Relaxed structures from a DFT study of COH adsorbed on Rh(111)

They can include metastable forms and reference structures, such as a clean host or a free molecule. Learned potentials proposed many of the starting structures, and made any amorphous part.

A slab (CHORh64), relaxed in rev-vdW-DF2 with the first 32 atoms held:
67
Lattice="10.7803 0 0 -5.3901 9.336 0 0 0 22.5" pbc="T T F"
Rh 0 1.556 6
Rh 2.695 1.556 6
Rh 5.39 1.556 6
Rh 8.085 1.556 6
Rh -1.347 3.89 6
Rh 1.347 3.89 6
Rh 4.043 3.89 6
Rh 6.738 3.89 6
Rh -2.695 6.224 6
Rh 0 6.224 6
Rh 2.695 6.224 6
Rh 5.39 6.224 6
Rh -4.043 8.558 6
Rh -1.348 8.558 6
Rh 1.348 8.558 6
Rh 4.043 8.558 6
Rh 1.347 0.778 8.2
Rh 4.043 0.778 8.2
Rh 6.738 0.778 8.2
Rh 9.433 0.778 8.2
Rh 0 3.112 8.2
Rh 2.695 3.112 8.2
Rh 5.39 3.112 8.2
Rh 8.085 3.112 8.2
Rh -1.347 5.446 8.2
Rh 1.347 5.446 8.2
Rh 4.043 5.446 8.2
Rh 6.738 5.446 8.2
Rh -2.695 7.78 8.2
Rh 0 7.78 8.2
Rh 2.695 7.78 8.2
Rh 5.39 7.78 8.2
Rh -0.001 0.001 10.363
Rh 8.077 0.001 10.364
Rh 1.342 2.337 10.37
Rh 4.038 2.334 10.366
Rh 6.73 2.337 10.366
Rh 9.428 2.338 10.363
Rh -2.69 4.673 10.368
Rh -0.011 4.673 10.362
Rh 2.688 4.672 10.364
Rh 5.387 4.671 10.366
Rh -4.04 7.008 10.365
Rh -1.354 7.006 10.364
Rh 1.336 7.008 10.364
Rh 4.037 7.005 10.369
Rh -2.701 9.331 10.365
Rh -0.003 9.329 10.37
Rh -0.008 1.563 12.531
Rh 2.692 1.561 12.537
Rh 5.379 1.562 12.536
Rh 8.076 1.561 12.529
Rh -1.354 3.855 12.529
Rh 1.34 3.894 12.538
Rh 4.034 3.895 12.53
Rh 6.728 3.896 12.536
Rh 2.688 6.227 12.536
Rh 5.385 6.224 12.535
Rh -4.089 8.585 12.529
Rh 1.374 8.58 12.529
Rh 4.033 8.561 12.53
Rh -2.739 6.21 12.613
Rh 0.035 6.202 12.614
Rh -1.359 8.604 12.621
C -1.341 7.019 13.8
O -1.361 7.037 15.134
H -1.209 6.135 15.488

A slab (CHORh64), relaxed in rev-vdW-DF2 with the first 32 atoms held:
67
Lattice="10.7803 0 0 -5.3901 9.336 0 0 0 22.5" pbc="T T F"
Rh 0 1.556 6
Rh 2.695 1.556 6
Rh 5.39 1.556 6
Rh 8.085 1.556 6
Rh -1.347 3.89 6
Rh 1.347 3.89 6
Rh 4.043 3.89 6
Rh 6.738 3.89 6
Rh -2.695 6.224 6
Rh 0 6.224 6
Rh 2.695 6.224 6
Rh 5.39 6.224 6
Rh -4.043 8.558 6
Rh -1.348 8.558 6
Rh 1.348 8.558 6
Rh 4.043 8.558 6
Rh 1.347 0.778 8.2
Rh 4.043 0.778 8.2
Rh 6.738 0.778 8.2
Rh 9.433 0.778 8.2
Rh 0 3.112 8.2
Rh 2.695 3.112 8.2
Rh 5.39 3.112 8.2
Rh 8.085 3.112 8.2
Rh -1.347 5.446 8.2
Rh 1.347 5.446 8.2
Rh 4.043 5.446 8.2
Rh 6.738 5.446 8.2
Rh -2.695 7.78 8.2
Rh 0 7.78 8.2
Rh 2.695 7.78 8.2
Rh 5.39 7.78 8.2
Rh 2.692 0.001 10.368
Rh 5.383 0.001 10.368
Rh 1.346 2.339 10.366
Rh 4.038 2.331 10.354
Rh 6.727 2.339 10.366
Rh 9.425 2.338 10.359
Rh -0.001 4.672 10.364
Rh 2.696 4.674 10.376
Rh 5.381 4.673 10.371
Rh 8.075 4.674 10.366
Rh -4.043 7.007 10.356
Rh -1.353 7.007 10.369
Rh 1.336 7.009 10.351
Rh 4.037 6.998 10.374
Rh 2.691 9.333 10.366
Rh 5.384 9.333 10.368
Rh -0.003 1.556 12.528
Rh 2.691 1.569 12.529
Rh 5.376 1.571 12.529
Rh 8.075 1.558 12.527
Rh -1.356 3.895 12.527
Rh 1.3 3.875 12.537
Rh 6.765 3.872 12.54
Rh -2.715 6.227 12.53
Rh 0 6.226 12.53
Rh -4.057 8.553 12.528
Rh -1.355 8.562 12.535
Rh 1.345 8.554 12.529
Rh 4.03 8.603 12.538
Rh 4.033 3.877 12.632
Rh 2.659 6.236 12.644
Rh 5.4 6.232 12.639
C 4.05 5.468 13.86
O 4.071 5.472 15.192
H 3.262 5.045 15.547
